Relaxed structures from a DFT study of the reaction Ca* + TiCl4(g) → [1 Ti in Ca's place, with 2 Cl adsorbed]* + CaCl2(g) at a top Ca atom (originally bonded to 5 O) on bare CaO(100)

They can include metastable forms and reference structures, such as a clean host or a free molecule. Learned potentials proposed many of the starting structures, and made any amorphous part.

A slab (Ca47Cl2O48Ti), relaxed in r2SCAN+rVV10 with the first 24 atoms held:
98
Lattice="12.1866 0 0 4.6871 11.2492 0 0 0 27.5" pbc="T T F"
O 0 0.001 6.023
Ca 9.844 0.47 6
O 7.499 0.938 6.024
Ca 5.157 1.407 6
O 2.812 1.876 6.024
Ca 12.656 2.345 6
O 10.311 2.813 6.023
Ca 7.969 3.282 6
O 5.623 3.75 6.023
Ca 3.282 4.218 6.001
O 13.123 4.688 6.023
Ca 10.781 5.157 6.001
O 8.436 5.625 6.024
Ca 6.093 6.094 6
O 3.749 6.563 6.024
Ca 13.593 7.032 6
O 11.249 7.5 6.023
Ca 8.906 7.969 6
O 6.562 8.437 6.024
Ca 4.219 8.906 6.001
O 14.061 9.375 6.024
Ca 11.718 9.844 6
O 9.374 10.313 6.023
Ca 7.031 10.781 6
O 7.971 3.294 8.346
O 3.276 4.223 8.337
O 10.768 5.16 8.347
Ca 8.438 5.623 8.323
O 6.108 6.091 8.343
O 8.901 7.954 8.343
O 11.717 9.85 8.337
O 9.843 0.469 8.354
Ca 7.497 0.928 8.363
O 5.158 1.405 8.354
Ca 2.81 1.869 8.377
O 12.656 2.345 8.354
Ca 10.318 2.804 8.367
Ca 5.611 3.742 8.36
Ca 13.134 4.686 8.363
Ca 3.734 6.571 8.367
O 13.593 7.029 8.354
Ca 11.262 7.51 8.36
Ca 6.554 8.45 8.366
O 4.22 8.902 8.351
Ca 14.068 9.375 8.376
Ca 9.374 10.33 8.367
O 7.034 10.778 8.352
Ca 4.691 11.243 8.379
Ca 7.932 3.234 10.712
O 5.628 3.766 10.741
Ca 10.838 5.171 10.712
Ca 6.032 6.099 10.697
O 11.235 7.503 10.74
Ca 8.926 8.028 10.697
Ca 9.853 0.461 10.769
O 7.502 0.963 10.782
Ca 5.147 1.429 10.796
O 2.81 1.866 10.78
Ca 12.659 2.333 10.769
O 10.307 2.82 10.759
Ca 3.293 4.226 10.758
O 13.101 4.694 10.782
O 8.464 5.586 10.823
O 3.754 6.562 10.794
Ca 13.576 7.048 10.796
O 6.573 8.421 10.768
Ca 4.227 8.889 10.8
O 14.072 9.374 10.779
Ca 11.707 9.836 10.758
O 9.374 10.309 10.794
Ca 7.044 10.766 10.8
O 4.689 11.248 10.795
Ti 8.444 5.616 12.706
O 6.589 5.99 12.879
O 8.812 7.473 12.879
O 8.054 3.635 12.998
O 3.207 4.212 13
O 10.423 5.213 12.997
O 11.755 9.909 13
O 9.82 0.509 13.098
Ca 7.496 0.897 13.13
O 5.202 1.47 13.126
Ca 2.821 1.909 13.149
O 12.627 2.381 13.098
Ca 10.288 2.849 13.115
Ca 13.162 4.675 13.13
O 13.517 7.013 13.126
O 4.238 8.867 13.104
Ca 14.027 9.381 13.148
O 7.061 10.748 13.104
Ca 6.614 8.358 13.209
Ca 4.7 11.231 13.16
Ca 5.632 3.873 13.321
Ca 3.623 6.567 13.312
Ca 11.135 7.541 13.32
Ca 9.418 10.429 13.313
Cl 4.877 5.549 15.477
Cl 9.883 8.884 15.479

A slab (Ca47Cl2O48Ti), relaxed in r2SCAN+rVV10 with the first 24 atoms held:
98
Lattice="12.1866 0 0 4.6871 11.2492 0 0 0 27.5" pbc="T T F"
O 0 0.001 6.023
Ca 9.844 0.47 6
O 7.499 0.938 6.024
Ca 5.157 1.407 6
O 2.812 1.876 6.024
Ca 12.656 2.345 6
O 10.311 2.813 6.023
Ca 7.969 3.282 6
O 5.623 3.75 6.023
Ca 3.282 4.218 6.001
O 13.123 4.688 6.023
Ca 10.781 5.157 6.001
O 8.436 5.625 6.024
Ca 6.093 6.094 6
O 3.749 6.563 6.024
Ca 13.593 7.032 6
O 11.249 7.5 6.023
Ca 8.906 7.969 6
O 6.562 8.437 6.024
Ca 4.219 8.906 6.001
O 14.061 9.375 6.024
Ca 11.718 9.844 6
O 9.374 10.313 6.023
Ca 7.031 10.781 6
O 3.279 4.219 8.336
O 10.764 5.158 8.329
Ca 8.437 5.625 8.322
O 6.109 6.092 8.329
O 13.595 7.031 8.337
Ca -0.001 0.001 8.38
O 9.839 0.471 8.355
Ca 7.498 0.924 8.372
O 5.16 1.401 8.358
Ca 2.808 1.873 8.378
O 12.655 2.344 8.351
Ca 10.318 2.8 8.366
O 7.97 3.292 8.356
Ca 5.611 3.743 8.36
Ca 13.138 4.682 8.359
Ca 3.735 6.569 8.359
Ca 11.263 7.508 8.36
O 8.904 7.959 8.356
Ca 6.556 8.451 8.366
O 4.219 8.907 8.351
Ca 14.065 9.378 8.378
O 11.714 9.849 8.358
Ca 9.376 10.327 8.372
O 7.035 10.78 8.356
Ca 7.939 3.238 10.724
O 5.634 3.76 10.739
Ca 10.844 5.154 10.677
Ca 6.03 6.098 10.677
O 11.241 7.491 10.738
Ca 8.934 8.013 10.723
O 12.186 0.002 10.797
Ca 9.854 0.476 10.785
O 7.496 0.947 10.815
Ca 5.152 1.446 10.79
O 2.816 1.861 10.783
Ca 12.659 2.358 10.787
O 10.299 2.818 10.764
Ca 3.282 4.23 10.771
O 13.107 4.688 10.767
O 8.437 5.626 10.814
O 3.767 6.563 10.767
Ca 13.593 7.02 10.771
O 6.575 8.433 10.762
Ca 4.214 8.894 10.787
O 14.058 9.391 10.782
Ca 11.723 9.804 10.789
O 9.378 10.303 10.814
Ca 7.02 10.775 10.784
Ti 8.437 5.626 12.701
O 10.315 5.219 12.848
O 6.559 6.034 12.848
O 8.033 3.693 13.009
O 3.264 4.198 13.018
O 13.611 7.053 13.019
O 8.841 7.563 13.009
O 9.8 0.522 13.113
Ca 7.484 0.866 13.15
O 5.198 1.412 13.124
Ca 2.829 1.903 13.15
O 12.641 2.364 13.093
O 4.233 8.888 13.092
Ca 14.046 9.347 13.149
O 11.676 9.836 13.123
Ca 9.387 10.378 13.149
O 7.074 10.728 13.112
Ca 12.185 0.002 13.161
Ca 10.308 2.899 13.165
Ca 6.565 8.355 13.165
Ca 5.634 3.904 13.326
Ca 13.219 4.679 13.297
Ca 3.656 6.572 13.296
Ca 11.241 7.348 13.326
Cl 4.966 5.616 15.474
Cl 11.908 5.635 15.473

A slab (Ca47Cl2O48Ti), relaxed in r2SCAN+rVV10 with the first 24 atoms held:
98
Lattice="12.1866 0 0 4.6871 11.2492 0 0 0 27.5" pbc="T T F"
O 0 0.001 6.023
Ca 9.844 0.47 6
O 7.499 0.938 6.024
Ca 5.157 1.407 6
O 2.812 1.876 6.024
Ca 12.656 2.345 6
O 10.311 2.813 6.023
Ca 7.969 3.282 6
O 5.623 3.75 6.023
Ca 3.282 4.218 6.001
O 13.123 4.688 6.023
Ca 10.781 5.157 6.001
O 8.436 5.625 6.024
Ca 6.093 6.094 6
O 3.749 6.563 6.024
Ca 13.593 7.032 6
O 11.249 7.5 6.023
Ca 8.906 7.969 6
O 6.562 8.437 6.024
Ca 4.219 8.906 6.001
O 14.061 9.375 6.024
Ca 11.718 9.844 6
O 9.374 10.313 6.023
Ca 7.031 10.781 6
O 12.656 2.348 8.347
Ca 8.431 5.623 8.328
O 13.59 7.026 8.334
O 8.904 7.95 8.337
O 4.221 8.904 8.336
O 11.713 9.847 8.349
O 7.036 10.786 8.34
O 9.837 0.47 8.35
Ca 7.499 0.92 8.365
O 5.16 1.407 8.358
Ca 2.81 1.879 8.376
Ca 10.32 2.795 8.366
O 7.968 3.291 8.351
Ca 5.612 3.751 8.371
O 3.282 4.227 8.351
Ca 13.138 4.684 8.361
O 10.763 5.157 8.356
O 6.109 6.089 8.365
Ca 3.742 6.573 8.366
Ca 11.26 7.51 8.358
Ca 6.553 8.449 8.363
Ca 14.068 9.377 8.376
Ca 9.376 10.325 8.365
Ca 4.687 11.245 8.372
Ca 7.956 3.217 10.706
Ca 10.84 5.152 10.708
O 11.222 7.494 10.743
Ca 8.91 8.028 10.688
O 6.6 8.422 10.74
O 12.18 0.013 10.768
Ca 9.852 0.429 10.786
O 7.494 0.943 10.799
Ca 5.139 1.403 10.775
O 2.82 1.905 10.778
Ca 12.658 2.328 10.765
O 10.304 2.817 10.759
O 5.633 3.767 10.776
Ca 3.289 4.255 10.782
O 13.111 4.676 10.777
Ca 6.028 6.144 10.754
O 3.754 6.57 10.782
Ca 13.593 7.061 10.752
Ca 4.232 8.9 10.792
O 14.06 9.376 10.774
Ca 11.722 9.825 10.792
O 9.375 10.307 10.793
Ca 7.027 10.771 10.769
O 8.433 5.576 10.853
Ti 8.451 5.61 12.732
O 8.851 7.442 12.863
O 8.045 3.598 12.992
O 10.396 5.19 13.004
O 6.562 5.978 13.029
O 13.45 6.959 12.98
O 4.338 8.892 13.021
O 7.033 10.859 13.012
O 9.802 0.498 13.109
Ca 7.498 0.866 13.139
O 5.204 1.471 13.11
Ca 2.801 1.901 13.142
O 12.635 2.408 13.091
Ca 10.291 2.823 13.117
Ca 5.663 3.795 13.133
O 3.303 4.291 13.113
Ca 13.184 4.684 13.128
O 11.678 9.849 13.097
Ca 11.183 7.494 13.177
Ca 4.708 11.213 13.158
Ca 6.674 8.441 13.316
Ca 14.048 9.344 13.338
Ca 9.358 10.448 13.3
Ca 3.559 6.695 13.37
Cl 8.445 9.122 15.45
Cl 14.846 7.985 15.633
